Relaxed structures: P42/mnm MgSb2O6(101) on P21 Te2O5(001)

1 cell of MgSb2O6(101) on 2 of Te2O5(001), with [010] along [010]; the film is strained by +3.7% and +0.7% in the plane and −1.6% along its normal. The learned potential PET-MAD placed the film on the substrate, for up to three pairs of terminations. DFT then relaxed up to 6 Å on each side of the interface, with the rest of the substrate held and the rest of the film rigid, and the same atoms of each slab alone.

The interface (10 Mg, 120 O, 20 Sb and 24 Te atoms), relaxed in r2SCAN+rVV10:
174
Lattice="4.6808 0 0 0 10.7413 0 0 0 57.6" pbc="T T F"
O 1.762 0.84 6.864
O 1.762 6.211 6.864
Te 0.272 1.297 7.75
Te 0.272 6.667 7.75
O 0.951 2.681 8.977
O 0.951 8.052 8.977
O 0.422 5.297 9.132
O 0.422 10.668 9.132
O 2.999 1.237 9.949
O 2.999 6.608 9.949
O 3.069 3.908 9.986
O 3.069 9.278 9.986
Te 1.829 2.623 10.661
Te 1.829 7.994 10.661
Te 4.152 5.284 10.809
Te 4.152 10.654 10.809
O 0.676 1.296 11.506
O 0.733 3.983 11.481
O 0.676 6.667 11.506
O 0.733 9.354 11.481
O 2.795 2.541 12.321
O 2.795 7.911 12.321
O 3.325 5.239 12.503
O 3.325 10.61 12.503
Te 2.35 1.25 13.682
Te 2.35 6.62 13.682
O 3.993 1.565 14.518
O 3.993 6.936 14.518
O 1.652 2.97 14.616
O 1.652 8.341 14.616
Te 0.009 3.286 15.452
Te 0.009 8.656 15.452
O 0.985 4.667 16.632
O 0.985 10.037 16.632
O 0.438 2.013 16.815
O 0.438 7.383 16.815
O 3.064 3.296 17.616
O 3.064 8.667 17.616
O 3.051 0.617 17.653
O 3.051 5.987 17.653
Te 1.836 4.66 18.284
Te 1.836 10.031 18.284
Te 4.176 1.944 18.477
Te 4.176 7.314 18.477
O 0.71 0.617 19.108
O 0.724 3.308 19.146
O 0.71 5.987 19.108
O 0.724 8.679 19.146
O 2.779 4.591 19.947
O 2.779 9.962 19.947
O 3.325 1.937 20.13
O 3.325 7.308 20.13
Te 2.35 3.318 21.309
Te 2.35 8.689 21.309
O 3.993 3.634 22.146
O 3.993 9.004 22.146
O 1.652 5.039 22.243
O 1.652 10.41 22.243
Te 0.009 5.354 23.079
Te 0.009 10.725 23.079
O 1.027 6.727 24.225
O 1.016 1.362 24.282
O 0.42 4.061 24.422
O 0.39 9.451 24.455
O 2.905 5.146 25.287
O 3.196 7.85 25.279
O 2.901 10.563 25.271
O 3.242 2.44 25.369
Te 1.834 6.688 25.906
Te 1.833 1.278 25.966
Te 4.187 3.935 26.096
Te 4.127 9.322 26.136
O 0.934 2.818 26.699
O 0.548 5.472 26.71
O 0.848 8.133 26.706
O 0.511 0.096 26.764
O 2.727 6.477 27.607
O 2.593 1.162 27.749
O 3.279 9.259 27.762
O 3.567 3.84 27.866
Te 2.048 5.088 28.744
Te 1.888 10.52 28.942
O 0.837 1.332 29.913
O 1.349 6.468 29.915
Mg 4.568 3.303 30.1
O 3.445 5.032 30.08
O 3.274 10.629 30.135
O 1.289 4.078 31.352
O 0.798 9.542 31.358
Sb 4.549 0.549 31.488
O 3.569 2.308 31.506
O 3.288 7.657 31.539
Sb 2.287 6.017 31.561
O 1.261 1.31 32.684
O 0.862 6.681 32.708
Sb 2.198 3.063 32.79
Sb 4.579 8.467 32.764
O 3.141 4.864 32.91
O 3.654 10.282 32.935
O 0.817 3.708 34.068
O 1.293 9.071 34.061
Mg 2.209 0.229 34.178
Mg 4.571 5.621 34.196
O 3.163 2.147 34.258
O 3.637 7.524 34.272
O 0.767 0.942 35.432
O 1.348 6.306 35.431
Sb 4.564 2.766 35.547
Sb 2.229 8.139 35.541
O 3.635 4.547 35.685
O 3.147 9.925 35.693
O 1.298 3.484 36.753
O 0.809 8.854 36.752
Sb 2.223 5.271 36.89
Sb 4.565 10.64 36.891
O 3.679 1.726 37.009
O 3.109 7.096 37.009
O 1.308 0.508 38.142
O 0.8 5.88 38.143
Mg 2.224 2.418 38.262
Mg 4.565 7.786 38.263
O 3.139 4.325 38.381
O 3.647 9.692 38.379
O 0.768 3.109 39.515
O 1.339 8.479 39.515
Sb 4.563 4.935 39.634
Sb 2.226 10.306 39.634
O 3.151 1.35 39.77
O 3.639 6.721 39.773
O 0.809 0.278 40.84
O 1.298 5.649 40.84
Sb 4.565 2.064 40.978
Sb 2.223 7.436 40.978
O 3.679 3.891 41.097
O 3.109 9.262 41.097
O 1.308 2.674 42.23
O 0.8 8.046 42.231
Mg 2.224 4.584 42.35
Mg 4.565 9.952 42.35
O 3.647 1.116 42.467
O 3.139 6.491 42.469
O 0.768 5.275 43.602
O 1.339 10.645 43.602
Sb 2.226 1.731 43.721
Sb 4.563 7.101 43.722
O 3.151 3.515 43.858
O 3.639 8.887 43.861
O 0.809 2.444 44.928
O 1.298 7.815 44.928
Sb 4.565 4.23 45.066
Sb 2.223 9.602 45.066
O 3.108 0.694 45.178
O 3.695 6.054 45.201
O 0.783 10.226 46.275
Mg 4.567 1.408 46.438
O 1.32 4.828 46.38
Mg 2.247 6.72 46.437
O 3.129 8.633 46.516
O 3.634 3.313 46.595
O 0.793 7.496 47.6
Sb 4.52 9.278 47.741
O 3.577 0.298 47.842
O 1.268 2.055 47.803
Sb 2.225 3.891 47.941
O 3.16 5.713 48.152
O 1.131 10.039 48.977
Sb 2.313 0.99 49.142
O 0.83 4.661 49.116
Sb 0.078 6.464 49.103
O 3.608 8.232 49.171
O 3.073 2.809 49.38
Mg 2.101 8.895 50.276
O 1.076 7.208 50.52
O 2.762 0.057 50.708

The strained slab of P42/mnm MgSb2O6(101) alone (10 Mg, 60 O and 20 Sb atoms), relaxed in r2SCAN+rVV10:
90
Lattice="4.6808 0 0 0 10.7413 0 0 0 34.56" pbc="T T F"
O 0.389 1.54 6.888
O 3.391 5.15 7.082
Mg 4.42 3.456 7.315
O 0.711 9.554 8.212
O 1.25 4.123 8.435
Sb 4.632 0.628 8.459
Sb 2.4 5.882 8.498
O 3.165 7.672 8.484
O 3.461 2.321 8.644
O 0.812 6.646 9.433
Sb 4.551 8.465 9.636
O 1.223 1.319 9.744
O 3.588 10.302 9.784
Sb 2.161 3.08 9.869
O 3.114 4.865 10.004
O 1.28 9.042 10.975
O 0.768 3.715 11.09
Mg 2.21 0.219 11.155
Mg 4.58 5.633 11.154
O 3.656 7.53 11.198
O 3.104 2.144 11.336
O 0.748 0.928 12.415
O 1.356 6.302 12.374
Sb 2.223 8.129 12.486
Sb 4.537 2.761 12.553
O 3.142 9.909 12.644
O 3.639 4.559 12.69
O 1.289 3.474 13.729
O 0.8 8.844 13.728
Sb 2.213 5.261 13.866
Sb 4.556 10.63 13.867
O 3.67 1.716 13.985
O 3.1 7.086 13.985
O 1.299 0.498 15.118
O 0.79 5.87 15.119
Mg 2.215 2.408 15.238
Mg 4.556 7.776 15.239
O 3.13 4.315 15.357
O 3.638 9.682 15.355
O 0.758 3.099 16.491
O 1.329 8.469 16.491
Sb 4.554 4.925 16.61
Sb 2.216 10.296 16.61
O 3.142 1.34 16.746
O 3.63 6.711 16.749
O 0.8 0.268 17.816
O 1.289 5.639 17.816
Sb 4.556 2.054 17.954
Sb 2.213 7.426 17.954
O 3.67 3.881 18.073
O 3.1 9.252 18.073
O 1.299 2.664 19.206
O 0.79 8.036 19.206
Mg 2.215 4.574 19.326
Mg 4.556 9.942 19.326
O 3.638 1.106 19.443
O 3.13 6.48 19.445
O 0.758 5.264 20.578
O 1.329 10.635 20.578
Sb 2.216 1.721 20.697
Sb 4.554 7.091 20.698
O 3.142 3.505 20.834
O 3.63 8.876 20.836
O 0.8 2.434 21.903
O 1.289 7.805 21.904
Sb 4.556 4.22 22.042
Sb 2.213 9.592 22.041
O 3.099 0.684 22.154
O 3.686 6.044 22.177
O 0.774 10.216 23.251
Mg 4.558 1.398 23.413
O 1.311 4.817 23.356
Mg 2.237 6.71 23.413
O 3.12 8.623 23.492
O 3.625 3.303 23.571
O 0.784 7.486 24.576
Sb 4.511 9.268 24.717
O 3.568 0.288 24.818
O 1.259 2.045 24.779
Sb 2.216 3.881 24.917
O 3.151 5.703 25.128
O 1.121 10.029 25.953
Sb 2.304 0.98 26.118
O 0.821 4.651 26.091
Sb 0.069 6.454 26.079
O 3.599 8.221 26.147
O 3.063 2.799 26.356
Mg 2.092 8.885 27.252
O 1.067 7.198 27.496
O 2.752 0.047 27.684
